Relaxed structures from a DFT study of an adlayer of CO on Si-terminated Mo5Si3(110)

They can include metastable forms and reference structures, such as a clean host or a free molecule. Learned potentials proposed many of the starting structures, and made any amorphous part.

A slab (C10Mo30O10Si24), relaxed in rev-vdW-DF2 with the first 21 atoms held:
74
Lattice="10.0396 0 0 -0.743 10.012 0 0 0 22.5" pbc="T T F"
Si 9.141 0.834 6
Si 7.344 2.503 6
Si 5.547 4.172 6
Si 3.75 5.84 6
Si 1.953 7.509 6
Si 0.156 9.178 6
Mo 6.842 0.161 7.01
Mo 1.4 1.508 7.01
Mo 3.248 3.498 7.01
Mo 7.846 4.845 7.01
Mo -0.346 6.835 7.01
Mo 4.251 8.183 7.01
Si 4.121 0.834 7.129
Si 0.527 4.172 7.129
Si 6.973 7.509 7.129
Mo 8.93 2.409 8.058
Mo 5.758 2.597 8.058
Mo 5.335 5.746 8.058
Mo 2.164 5.935 8.058
Mo 1.741 9.083 8.058
Mo 8.61 9.272 8.058
Mo 5.003 0 9.424
Si 0.795 0.841 9.381
Si 7.472 0.829 9.374
Mo 3.239 1.679 9.429
Mo 1.426 3.355 9.429
Si 3.861 4.205 9.395
Si 7.24 4.187 9.372
Mo -0.354 5.012 9.436
Mo 7.87 6.7 9.44
Si 0.302 7.505 9.403
Si 3.616 7.501 9.406
Mo 6.07 8.334 9.427
Mo 5.79 2.612 10.686
Mo 8.605 9.312 10.709
Mo 8.946 2.402 10.774
Mo 5.366 5.725 10.787
Mo 2.185 5.96 10.812
Mo 1.711 9.104 10.79
Si 4.105 0.829 11.728
Si 0.572 4.217 11.743
Si 6.945 7.557 11.751
Mo 6.768 0.221 11.857
Mo 1.371 1.589 11.886
Mo 3.344 3.481 11.908
Mo 7.935 4.85 11.857
Mo -0.386 6.955 11.925
Mo 4.237 8.11 11.949
Si 9.104 0.773 12.817
Si 7.387 2.535 12.795
Si 5.654 4.173 12.773
Si 0.192 9.286 12.804
Si 3.776 5.791 12.917
Si 1.934 7.518 12.911
C 6.1 0.511 13.737
C 8.383 4.807 13.825
C 9.04 7.315 13.803
C 1.269 1.864 13.881
C 3.572 3.082 13.861
C 4.428 8.107 13.94
C 8.385 1.812 14.347
C 5.216 5.229 14.349
C 2.354 6.104 14.348
C 1.319 8.849 14.356
O 5.706 0.739 14.804
O 8.646 7.545 14.874
O 1.174 1.989 15.027
O 3.726 2.887 14.994
O 8.62 4.71 14.954
O 4.517 8.079 15.097
O 1.986 5.722 15.387
O 8.398 1.837 15.527
O 5.493 5.453 15.466
O 1.534 9.098 15.484

A slab (C10Mo30O10Si24), relaxed in rev-vdW-DF2 with the first 21 atoms held:
74
Lattice="10.0396 0 0 -0.743 10.012 0 0 0 22.5" pbc="T T F"
Si 9.141 0.834 6
Si 7.344 2.503 6
Si 5.547 4.172 6
Si 3.75 5.84 6
Si 1.953 7.509 6
Si 0.156 9.178 6
Mo 6.842 0.161 7.01
Mo 1.4 1.508 7.01
Mo 3.248 3.498 7.01
Mo 7.846 4.845 7.01
Mo -0.346 6.835 7.01
Mo 4.251 8.183 7.01
Si 4.121 0.834 7.129
Si 0.527 4.172 7.129
Si 6.973 7.509 7.129
Mo 8.93 2.409 8.058
Mo 5.758 2.597 8.058
Mo 5.335 5.746 8.058
Mo 2.164 5.935 8.058
Mo 1.741 9.083 8.058
Mo 8.61 9.272 8.058
Mo 5.014 0.01 9.446
Si 7.459 0.816 9.439
Si 0.79 0.854 9.389
Mo 3.232 1.671 9.419
Mo 1.415 3.345 9.443
Si 3.864 4.165 9.386
Si 7.251 4.194 9.38
Mo -0.351 5.017 9.435
Mo 7.885 6.695 9.425
Si 0.3 7.518 9.392
Si 3.602 7.522 9.385
Mo 6.083 8.334 9.448
Mo 5.788 2.642 10.69
Mo 5.356 5.715 10.708
Mo 8.63 9.34 10.704
Mo 8.905 2.421 10.781
Mo 2.198 5.917 10.794
Mo 1.72 9.091 10.802
Si 4.108 0.826 11.721
Si 6.994 7.506 11.725
Si 0.52 4.194 11.763
Mo 1.429 1.54 11.927
Mo 3.26 3.467 11.915
Mo 7.85 4.918 11.935
Mo -0.3 6.871 11.913
Mo 4.223 8.092 11.905
Mo 6.797 0.122 12.104
Si 5.556 4.172 12.704
Si 9.196 0.935 12.821
Si 7.346 2.596 12.818
Si 3.797 5.786 12.819
Si 0.129 9.211 12.814
Si 1.959 7.509 12.91
C 5.723 0.726 13.698
C 6.912 9.196 13.675
C 1.342 1.759 13.925
C 3.459 3.31 13.929
C -0.411 6.744 13.906
C 4.425 8.074 13.888
C 7.643 5.011 13.95
C 2.586 6.135 14.335
C 1.337 8.871 14.341
C 8.373 1.928 14.355
O 5.248 0.971 14.73
O 7.28 8.735 14.68
O 4.53 8.066 15.046
O 1.252 1.85 15.076
O 3.575 3.268 15.08
O 7.489 5.046 15.099
O -0.409 6.704 15.065
O 2.312 5.835 15.433
O 1.619 9.163 15.441
O 8.368 1.928 15.537

A slab (C10Mo30O10Si24), relaxed in rev-vdW-DF2 with the first 21 atoms held:
74
Lattice="10.0396 0 0 -0.743 10.012 0 0 0 22.5" pbc="T T F"
Si 9.141 0.834 6
Si 7.344 2.503 6
Si 5.547 4.172 6
Si 3.75 5.84 6
Si 1.953 7.509 6
Si 0.156 9.178 6
Mo 6.842 0.161 7.01
Mo 1.4 1.508 7.01
Mo 3.248 3.498 7.01
Mo 7.846 4.845 7.01
Mo -0.346 6.835 7.01
Mo 4.251 8.183 7.01
Si 4.121 0.834 7.129
Si 0.527 4.172 7.129
Si 6.973 7.509 7.129
Mo 8.93 2.409 8.058
Mo 5.758 2.597 8.058
Mo 5.335 5.746 8.058
Mo 2.164 5.935 8.058
Mo 1.741 9.083 8.058
Mo 8.61 9.272 8.058
Si 0.76 0.836 9.387
Si 7.465 0.832 9.399
Mo 3.231 1.652 9.428
Si 3.878 4.152 9.375
Si 7.222 4.158 9.388
Mo 7.853 6.682 9.429
Si 0.26 7.51 9.374
Si 3.613 7.493 9.379
Mo 6.071 8.338 9.423
Mo 4.271 10.008 9.422
Mo 1.415 3.333 9.454
Mo 9.664 4.995 9.456
Mo 5.296 5.732 10.722
Mo 1.728 9.044 10.718
Mo 8.919 2.398 10.757
Mo 5.783 2.588 10.795
Mo 2.144 5.911 10.805
Mo 8.598 9.295 10.794
Si 4.155 0.799 11.73
Si 6.93 7.54 11.733
Si 0.488 4.13 11.846
Mo 6.849 0.163 11.945
Mo 1.489 1.375 11.882
Mo 3.219 3.487 11.857
Mo 7.703 4.922 11.887
Mo -0.362 6.808 11.854
Mo 4.217 8.158 11.876
Si 9.168 0.87 12.845
Si 7.377 2.528 12.846
Si 5.469 4.103 12.822
Si 3.752 5.823 12.832
Si 1.926 7.5 12.826
Si 0.098 9.097 12.818
C 2.164 0.984 13.734
C 0.269 3.9 13.716
C 7.258 5.558 13.74
C 3.115 3.41 13.866
C -0.436 6.699 13.863
C 4.301 8.34 13.877
C 6.898 0.186 13.96
C 2.541 6.343 14.328
C 6.193 3.084 14.354
C 9.086 9.75 14.354
O 2.6 0.711 14.779
O 0.118 3.737 14.844
O 6.951 5.971 14.786
O 3.085 3.414 15.024
O -0.43 6.672 15.022
O 4.289 8.384 15.033
O 6.945 0.221 15.117
O 6.065 2.959 15.52
O 2.315 6.102 15.459
O 8.988 9.627 15.524

A slab (C12Mo30O12Si24), relaxed in rev-vdW-DF2 with the first 21 atoms held:
78
Lattice="10.0396 0 0 -0.743 10.012 0 0 0 22.5" pbc="T T F"
Si 9.141 0.834 6
Si 7.344 2.503 6
Si 5.547 4.172 6
Si 3.75 5.84 6
Si 1.953 7.509 6
Si 0.156 9.178 6
Mo 6.842 0.161 7.01
Mo 1.4 1.508 7.01
Mo 3.248 3.498 7.01
Mo 7.846 4.845 7.01
Mo -0.346 6.835 7.01
Mo 4.251 8.183 7.01
Si 4.121 0.834 7.129
Si 0.527 4.172 7.129
Si 6.973 7.509 7.129
Mo 8.93 2.409 8.058
Mo 5.758 2.597 8.058
Mo 5.335 5.746 8.058
Mo 2.164 5.935 8.058
Mo 1.741 9.083 8.058
Mo 8.61 9.272 8.058
Mo 5.017 0.009 9.442
Si 0.762 0.819 9.386
Si 7.477 0.844 9.388
Mo 3.212 1.644 9.411
Mo 1.409 3.332 9.449
Si 3.856 4.141 9.379
Si 7.205 4.159 9.386
Mo 9.664 4.989 9.448
Mo 7.847 6.663 9.41
Si 0.251 7.49 9.379
Si 3.638 7.52 9.44
Mo 6.083 8.342 9.442
Mo 5.258 5.725 10.693
Mo 1.728 9.004 10.694
Mo 8.926 2.404 10.791
Mo 5.743 2.619 10.786
Mo 2.143 5.912 10.777
Mo 8.633 9.259 10.786
Si 4.105 0.843 11.711
Si 6.982 7.494 11.712
Mo 6.917 0.241 11.915
Mo 1.406 1.439 11.884
Mo 3.237 3.442 11.895
Si 0.483 4.126 11.859
Mo 7.778 4.845 11.884
Mo -0.401 6.82 11.896
Mo 4.312 8.245 12.094
Si 5.499 4.187 12.791
Si 3.691 5.768 12.791
Si 1.884 7.446 12.791
Si 0.175 9.13 12.792
Si 9.189 0.848 12.878
Si 7.353 2.551 12.878
C 5.317 7.521 13.683
C 3.515 9.195 13.683
C 0.481 4.121 13.76
C 6.793 0.107 13.901
C 1.649 1.427 13.87
C 3.234 3.514 13.903
C 7.746 5.086 13.87
C -0.329 6.821 13.903
C 6.011 3.067 14.333
C 2.685 6.496 14.331
C 9.061 9.556 14.335
C 8.624 2.076 14.399
O 5.778 7.22 14.707
O 3.181 9.633 14.707
O 0.551 4.195 14.905
O 1.712 1.403 15.028
O 7.717 5.146 15.029
O 6.732 0.04 15.057
O 3.241 3.59 15.062
O -0.254 6.832 15.062
O 5.821 2.825 15.464
O 2.712 6.525 15.513
O 8.835 9.351 15.466
O 8.715 2.175 15.56

A slab (C12Mo30O12Si24), relaxed in rev-vdW-DF2 with the first 21 atoms held:
78
Lattice="10.0396 0 0 -0.743 10.012 0 0 0 22.5" pbc="T T F"
Si 9.141 0.834 6
Si 7.344 2.503 6
Si 5.547 4.172 6
Si 3.75 5.84 6
Si 1.953 7.509 6
Si 0.156 9.178 6
Mo 6.842 0.161 7.01
Mo 1.4 1.508 7.01
Mo 3.248 3.498 7.01
Mo 7.846 4.845 7.01
Mo -0.346 6.835 7.01
Mo 4.251 8.183 7.01
Si 4.121 0.834 7.129
Si 0.527 4.172 7.129
Si 6.973 7.509 7.129
Mo 8.93 2.409 8.058
Mo 5.758 2.597 8.058
Mo 5.335 5.746 8.058
Mo 2.164 5.935 8.058
Mo 1.741 9.083 8.058
Mo 8.61 9.272 8.058
Mo 5.015 0.005 9.434
Si 7.458 0.804 9.428
Si 0.787 0.865 9.428
Mo 3.23 1.663 9.435
Mo 1.422 3.351 9.444
Si 3.876 4.186 9.384
Si 7.239 4.188 9.384
Mo -0.371 4.997 9.402
Mo 7.873 6.683 9.402
Si 0.263 7.492 9.384
Si 3.625 7.495 9.383
Mo 6.081 8.33 9.445
Mo 5.816 2.627 10.694
Mo 1.688 9.052 10.693
Mo 8.9 2.352 10.77
Mo 5.345 5.735 10.799
Mo 2.159 5.945 10.8
Mo 8.643 9.328 10.77
Si 4.125 0.834 11.703
Si 0.509 4.2 11.694
Si 6.996 7.48 11.694
Mo 3.36 3.547 11.911
Mo 7.877 4.866 11.921
Mo -0.371 6.814 11.922
Mo 4.146 8.134 11.91
Mo 6.771 0.101 12.098
Mo 1.479 1.568 12.097
Si 7.378 2.556 12.782
Si 5.621 4.189 12.818
Si 1.886 7.492 12.818
Si 0.127 9.125 12.78
Si 9.146 0.837 12.877
Si 3.753 5.84 12.902
C 0.892 2.75 13.613
C 6.625 8.93 13.609
C 2.406 0.817 13.718
C 5.859 0.85 13.728
C 3.442 3.37 13.895
C 8.012 4.799 13.925
C -0.5 6.881 13.926
C 4.074 8.309 13.895
C 5.161 5.384 14.33
C 2.349 6.298 14.332
C 8.241 1.921 14.405
C -0.718 9.758 14.408
O 0.615 3.252 14.629
O 6.908 8.429 14.625
O 2.831 0.516 14.757
O 5.439 1.147 14.769
O 3.446 3.289 15.055
O 8.044 4.727 15.081
O 9.51 6.953 15.082
O 4.075 8.386 15.055
O 5.425 5.707 15.424
O 2.088 5.976 15.427
O 8.178 1.816 15.571
O -0.652 9.873 15.572

A slab (C12Mo30O12Si24), relaxed in rev-vdW-DF2 with the first 21 atoms held:
78
Lattice="10.0396 0 0 -0.743 10.012 0 0 0 22.5" pbc="T T F"
Si 9.141 0.834 6
Si 7.344 2.503 6
Si 5.547 4.172 6
Si 3.75 5.84 6
Si 1.953 7.509 6
Si 0.156 9.178 6
Mo 6.842 0.161 7.01
Mo 1.4 1.508 7.01
Mo 3.248 3.498 7.01
Mo 7.846 4.845 7.01
Mo -0.346 6.835 7.01
Mo 4.251 8.183 7.01
Si 4.121 0.834 7.129
Si 0.527 4.172 7.129
Si 6.973 7.509 7.129
Mo 8.93 2.409 8.058
Mo 5.758 2.597 8.058
Mo 5.335 5.746 8.058
Mo 2.164 5.935 8.058
Mo 1.741 9.083 8.058
Mo 8.61 9.272 8.058
Mo 5.014 0.005 9.435
Si 7.457 0.804 9.428
Si 0.786 0.865 9.428
Mo 3.229 1.663 9.435
Mo 1.42 3.351 9.445
Si 3.876 4.186 9.384
Si 7.238 4.188 9.384
Mo 9.667 4.997 9.402
Mo 7.872 6.683 9.402
Si 0.262 7.492 9.384
Si 3.624 7.495 9.383
Mo 6.079 8.33 9.444
Mo 5.814 2.627 10.694
Mo 1.686 9.053 10.693
Mo 8.898 2.352 10.771
Mo 5.343 5.735 10.8
Mo 2.157 5.945 10.799
Mo 8.642 9.328 10.77
Si 4.122 0.834 11.703
Si 0.506 4.201 11.694
Si 6.995 7.479 11.693
Mo 3.357 3.546 11.911
Mo 7.874 4.866 11.922
Mo -0.374 6.813 11.921
Mo 4.143 8.134 11.911
Mo 6.768 0.101 12.098
Mo 1.476 1.567 12.099
Si 7.376 2.555 12.783
Si 5.617 4.189 12.818
Si 1.883 7.49 12.818
Si 0.124 9.123 12.781
Si 9.142 0.834 12.878
Si 3.75 5.84 12.901
C 0.886 2.755 13.609
C 6.615 8.925 13.608
C 2.392 0.817 13.727
C 5.851 0.851 13.725
C 3.437 3.369 13.895
C 8.002 4.798 13.927
C -0.503 6.875 13.926
C 4.065 8.311 13.895
C 5.155 5.383 14.331
C 2.346 6.298 14.332
C 8.236 1.92 14.406
C 9.307 9.752 14.406
O 0.608 3.259 14.625
O 6.894 8.421 14.623
O 2.814 0.519 14.767
O 5.429 1.149 14.765
O 3.439 3.289 15.055
O 8.03 4.726 15.083
O 9.508 6.944 15.082
O 4.063 8.391 15.055
O 5.417 5.707 15.426
O 2.087 5.976 15.427
O 8.174 1.815 15.572
O -0.674 9.856 15.573

A slab (C13Mo30O13Si24), relaxed in rev-vdW-DF2 with the first 21 atoms held:
80
Lattice="10.0396 0 0 -0.743 10.012 0 0 0 22.5" pbc="T T F"
Si 9.141 0.834 6
Si 7.344 2.503 6
Si 5.547 4.172 6
Si 3.75 5.84 6
Si 1.953 7.509 6
Si 0.156 9.178 6
Mo 6.842 0.161 7.01
Mo 1.4 1.508 7.01
Mo 3.248 3.498 7.01
Mo 7.846 4.845 7.01
Mo -0.346 6.835 7.01
Mo 4.251 8.183 7.01
Si 4.121 0.834 7.129
Si 0.527 4.172 7.129
Si 6.973 7.509 7.129
Mo 8.93 2.409 8.058
Mo 5.758 2.597 8.058
Mo 5.335 5.746 8.058
Mo 2.164 5.935 8.058
Mo 1.741 9.083 8.058
Mo 8.61 9.272 8.058
Mo 5.012 0.009 9.438
Si 0.77 0.813 9.39
Si 7.471 0.852 9.388
Mo 3.204 1.647 9.388
Si 3.855 4.143 9.374
Si 7.21 4.173 9.386
Mo -0.371 5.001 9.443
Mo 7.86 6.681 9.421
Si 0.273 7.504 9.384
Si 3.628 7.526 9.44
Mo 6.08 8.338 9.444
Mo 1.401 3.33 9.457
Mo 5.28 5.717 10.681
Mo 8.93 2.42 10.787
Mo 5.748 2.617 10.776
Mo 2.183 5.912 10.778
Mo 1.726 9.008 10.76
Mo 8.621 9.29 10.768
Si 4.082 0.86 11.668
Si 6.997 7.503 11.724
Si 0.487 4.173 11.842
Mo 6.947 0.217 11.918
Mo 1.397 1.431 11.902
Mo 3.237 3.427 11.887
Mo 7.777 4.856 11.901
Mo -0.368 6.87 11.899
Mo 4.305 8.225 12.085
Si 5.495 4.158 12.782
Si 3.73 5.745 12.764
Si 9.185 0.872 12.87
Si 7.356 2.548 12.852
Si 1.941 7.424 12.867
Si 0.164 9.144 12.858
C 3.754 9.522 13.522
C 0.513 4.204 13.734
C 5.255 7.527 13.716
C 6.932 0.096 13.903
C 1.568 1.468 13.89
C 3.239 3.443 13.89
C 7.641 5.015 13.891
C 9.505 6.789 13.878
C 5.99 2.993 14.306
C 8.621 2.139 14.378
C 2.832 6.296 14.387
C 1.351 8.582 14.422
C 8.919 9.623 14.363
O 4.233 0.073 14.515
O 5.728 7.254 14.741
O 0.572 4.275 14.88
O 3.253 3.496 15.049
O 9.463 6.774 15.038
O 6.885 0.028 15.061
O 1.595 1.458 15.051
O 7.565 5.041 15.051
O 5.778 2.704 15.419
O 8.74 2.288 15.53
O 8.756 9.436 15.503
O 2.868 6.33 15.56
O 1.415 8.624 15.584

A slab (C13Mo30O13Si24), relaxed in rev-vdW-DF2 with the first 21 atoms held:
80
Lattice="10.0396 0 0 -0.743 10.012 0 0 0 22.5" pbc="T T F"
Si 9.141 0.834 6
Si 7.344 2.503 6
Si 5.547 4.172 6
Si 3.75 5.84 6
Si 1.953 7.509 6
Si 0.156 9.178 6
Mo 6.842 0.161 7.01
Mo 1.4 1.508 7.01
Mo 3.248 3.498 7.01
Mo 7.846 4.845 7.01
Mo -0.346 6.835 7.01
Mo 4.251 8.183 7.01
Si 4.121 0.834 7.129
Si 0.527 4.172 7.129
Si 6.973 7.509 7.129
Mo 8.93 2.409 8.058
Mo 5.758 2.597 8.058
Mo 5.335 5.746 8.058
Mo 2.164 5.935 8.058
Mo 1.741 9.083 8.058
Mo 8.61 9.272 8.058
Mo 5.011 0.006 9.425
Si 0.771 0.819 9.392
Si 7.485 0.829 9.385
Mo 3.23 1.66 9.425
Mo 1.419 3.334 9.443
Si 3.868 4.188 9.385
Si 7.24 4.192 9.367
Mo -0.344 5.011 9.448
Mo 7.875 6.702 9.448
Si 0.29 7.519 9.395
Si 3.612 7.503 9.392
Mo 6.073 8.336 9.442
Mo 5.787 2.626 10.675
Mo 8.928 2.439 10.772
Mo 5.368 5.745 10.772
Mo 2.19 5.917 10.787
Mo 1.724 9.063 10.772
Mo 8.592 9.295 10.788
Si 4.106 0.816 11.728
Mo 6.774 0.234 11.88
Mo 1.371 1.467 11.906
Mo 3.329 3.433 11.881
Si 0.581 4.174 11.852
Mo 7.88 4.88 11.854
Mo -0.295 6.888 11.918
Si 6.973 7.562 11.852
Mo 4.215 8.148 11.906
Si 9.08 0.833 12.84
Si 7.358 2.565 12.751
Si 5.611 4.189 12.75
Si 3.755 5.777 12.84
Si 1.967 7.491 12.865
Si 0.139 9.188 12.865
C 0.616 4.175 13.75
C 6.977 7.597 13.75
C 6.263 0.481 13.803
C 3.613 2.945 13.805
C 1.428 1.562 13.895
C 7.899 4.899 13.854
C -0.346 6.829 13.906
C 4.31 8.208 13.895
C 8.365 2.074 14.341
C 5.048 5.159 14.339
C 1.477 8.792 14.336
C 2.538 6.216 14.381
C 8.869 9.662 14.381
O 5.981 0.675 14.913
O 3.827 2.682 14.915
O 0.574 4.125 14.897
O 6.932 7.551 14.897
O 7.874 4.872 15.014
O 1.419 1.599 15.056
O -0.349 6.825 15.071
O 4.349 8.2 15.056
O 8.456 2.154 15.508
O 5.126 5.259 15.505
O 2.451 6.084 15.537
O 1.712 9.044 15.452
O 8.745 9.566 15.538

A slab (C13Mo30O13Si24), relaxed in rev-vdW-DF2 with the first 21 atoms held:
80
Lattice="10.0396 0 0 -0.743 10.012 0 0 0 22.5" pbc="T T F"
Si 9.141 0.834 6
Si 7.344 2.503 6
Si 5.547 4.172 6
Si 3.75 5.84 6
Si 1.953 7.509 6
Si 0.156 9.178 6
Mo 6.842 0.161 7.01
Mo 1.4 1.508 7.01
Mo 3.248 3.498 7.01
Mo 7.846 4.845 7.01
Mo -0.346 6.835 7.01
Mo 4.251 8.183 7.01
Si 4.121 0.834 7.129
Si 0.527 4.172 7.129
Si 6.973 7.509 7.129
Mo 8.93 2.409 8.058
Mo 5.758 2.597 8.058
Mo 5.335 5.746 8.058
Mo 2.164 5.935 8.058
Mo 1.741 9.083 8.058
Mo 8.61 9.272 8.058
Mo 5.011 0.016 9.449
Si 0.779 0.824 9.443
Si 7.469 0.835 9.389
Mo 3.198 1.646 9.413
Si 3.853 4.136 9.372
Si 7.219 4.162 9.379
Mo 9.65 5.017 9.381
Mo 7.858 6.688 9.414
Si 0.275 7.514 9.384
Si 3.62 7.549 9.434
Mo 6.077 8.335 9.45
Mo 1.388 3.334 9.461
Mo 5.296 5.707 10.672
Mo 8.914 2.382 10.768
Mo 5.761 2.612 10.78
Mo 2.222 5.913 10.751
Mo 1.719 9.011 10.783
Mo 8.634 9.294 10.791
Si 4.077 0.863 11.693
Si 0.433 4.263 11.668
Si 7.007 7.509 11.726
Mo 6.926 0.224 11.933
Mo 3.309 3.427 11.909
Mo 7.768 4.876 11.881
Mo -0.33 6.8 11.88
Mo 1.37 1.494 12.101
Mo 4.322 8.204 12.083
Si 5.532 4.154 12.8
Si 3.75 5.742 12.764
Si 1.969 7.415 12.842
Si 9.142 0.787 12.936
Si 7.402 2.559 12.859
Si 0.147 9.065 12.874
C 0.925 3.203 13.296
C 3.729 9.45 13.542
C 5.271 7.556 13.729
C -0.233 6.403 13.835
C 6.871 0.146 13.915
C 3.387 3.322 13.903
C 7.623 5.141 13.862
C 1.674 1.149 14.037
C 6.081 3.059 14.344
C 8.622 2.071 14.431
O 0.735 3.667 14.38
C 2.911 6.16 14.419
C 1.336 8.422 14.434
C 8.846 9.426 14.355
O 3.457 9.966 14.556
O 5.711 7.325 14.778
O 7.516 5.256 15.012
O -0.127 6.202 14.971
O 6.815 0.091 15.076
O 3.374 3.297 15.061
O 1.714 1.138 15.194
O 8.611 9.075 15.444
O 5.948 2.839 15.486
O 8.717 2.23 15.581
O 2.876 6.173 15.584
O 1.352 8.412 15.601

A slab (C13Mo30O13Si24), relaxed in rev-vdW-DF2 with the first 21 atoms held:
80
Lattice="10.0396 0 0 -0.743 10.012 0 0 0 22.5" pbc="T T F"
Si 9.141 0.834 6
Si 7.344 2.503 6
Si 5.547 4.172 6
Si 3.75 5.84 6
Si 1.953 7.509 6
Si 0.156 9.178 6
Mo 6.842 0.161 7.01
Mo 1.4 1.508 7.01
Mo 3.248 3.498 7.01
Mo 7.846 4.845 7.01
Mo -0.346 6.835 7.01
Mo 4.251 8.183 7.01
Si 4.121 0.834 7.129
Si 0.527 4.172 7.129
Si 6.973 7.509 7.129
Mo 8.93 2.409 8.058
Mo 5.758 2.597 8.058
Mo 5.335 5.746 8.058
Mo 2.164 5.935 8.058
Mo 1.741 9.083 8.058
Mo 8.61 9.272 8.058
Mo 5.01 0.009 9.439
Si 0.78 0.821 9.387
Si 7.496 0.812 9.379
Mo 3.215 1.649 9.402
Mo 1.425 3.333 9.395
Si 3.842 4.174 9.377
Si 7.226 4.199 9.365
Mo -0.343 5.01 9.438
Mo 7.884 6.702 9.434
Si 0.276 7.503 9.44
Si 3.621 7.536 9.433
Mo 6.071 8.329 9.43
Mo 5.78 2.606 10.688
Mo 5.308 5.7 10.727
Mo 8.894 2.441 10.765
Mo 2.215 5.978 10.793
Mo 1.701 9.014 10.813
Mo 8.646 9.325 10.789
Si 4.104 0.824 11.685
Si 0.576 4.149 11.68
Si 6.983 7.527 11.692
Mo 6.919 0.209 11.914
Mo 1.328 1.572 11.892
Mo 3.337 3.38 11.889
Mo 7.792 4.843 11.887
Mo -0.366 6.828 12.094
Mo 4.309 8.188 12.09
Si 7.304 2.541 12.78
Si 5.548 4.185 12.783
Si 3.679 5.705 12.81
Si 9.14 0.896 12.867
Si 1.973 7.484 12.925
Si 0.236 9.293 12.914
C 0.253 5.578 13.552
C 3.691 9.31 13.627
C 3.684 2.683 13.727
C 5.276 7.532 13.706
C 1.276 2.138 13.807
C 8.754 7.412 13.76
C 6.878 0.109 13.898
C 7.788 4.957 13.863
C 8.283 2.292 14.398
C 9.765 0.044 14.495
C 2.878 6.298 14.456
C 1.185 8.486 14.485
C 5.213 4.638 14.593
O 0.512 5.099 14.588
O 3.417 9.732 14.678
O 3.932 2.287 14.793
O 5.71 7.295 14.757
O 8.321 7.601 14.819
O 1.195 2.454 14.921
O 7.789 5.015 15.025
O 6.86 0.045 15.059
O 8.451 2.451 15.538
O 2.94 6.371 15.623
O 1.073 8.365 15.646
O 9.832 0.102 15.656
O 5.048 4.65 15.731

A slab (C15Mo30O15Si24), relaxed in rev-vdW-DF2 with the first 21 atoms held:
84
Lattice="10.0396 0 0 -0.743 10.012 0 0 0 22.5" pbc="T T F"
Si 9.141 0.834 6
Si 7.344 2.503 6
Si 5.547 4.172 6
Si 3.75 5.84 6
Si 1.953 7.509 6
Si 0.156 9.178 6
Mo 6.842 0.161 7.01
Mo 1.4 1.508 7.01
Mo 3.248 3.498 7.01
Mo 7.846 4.845 7.01
Mo -0.346 6.835 7.01
Mo 4.251 8.183 7.01
Si 4.121 0.834 7.129
Si 0.527 4.172 7.129
Si 6.973 7.509 7.129
Mo 8.93 2.409 8.058
Mo 5.758 2.597 8.058
Mo 5.335 5.746 8.058
Mo 2.164 5.935 8.058
Mo 1.741 9.083 8.058
Mo 8.61 9.272 8.058
Mo 5.008 0.01 9.444
Si 0.767 0.83 9.386
Si 7.471 0.842 9.385
Mo 3.23 1.662 9.444
Mo 1.414 3.348 9.444
Si 3.877 4.179 9.385
Si 7.212 4.167 9.386
Mo -0.365 4.999 9.444
Mo 7.859 6.685 9.444
Si 0.282 7.517 9.385
Si 3.618 7.505 9.386
Mo 6.081 8.337 9.444
Mo 8.922 2.409 10.76
Mo 5.755 2.603 10.761
Mo 5.328 5.747 10.76
Mo 2.161 5.94 10.761
Mo 1.734 9.084 10.76
Mo 8.607 9.278 10.761
Si 4.116 0.837 11.848
Si 0.522 4.174 11.848
Si 6.967 7.512 11.848
Mo 6.861 0.192 11.893
Mo 1.369 1.486 11.894
Mo 3.267 3.529 11.893
Mo 7.815 4.823 11.894
Mo -0.328 6.867 11.893
Mo 4.221 8.161 11.894
Si 9.134 0.838 12.815
Si 7.339 2.508 12.815
Si 5.54 4.175 12.815
Si 3.745 5.845 12.815
Si 1.946 7.512 12.815
Si 0.15 9.183 12.815
C 4.108 0.843 13.741
C 0.513 4.18 13.741
C 6.959 7.517 13.741
C 6.796 0.133 13.878
C 1.424 1.556 13.879
C 3.201 3.47 13.879
C 7.869 4.893 13.879
C -0.393 6.807 13.879
C 4.275 8.231 13.879
C 8.595 2.069 14.341
C 6.072 2.955 14.342
C 5.001 5.406 14.341
C 2.478 6.293 14.341
C 1.406 8.744 14.341
C 8.923 9.63 14.341
O 4.105 0.848 14.89
O 0.511 4.185 14.89
O 6.956 7.522 14.89
O 6.791 0.132 15.041
O 1.424 1.561 15.042
O 3.197 3.47 15.041
O 7.869 4.898 15.042
O -0.397 6.807 15.042
O 4.275 8.235 15.042
O 8.714 2.197 15.494
O 5.952 2.828 15.495
O 5.119 5.535 15.494
O 2.358 6.165 15.495
O 1.525 8.872 15.495
O 8.803 9.502 15.495
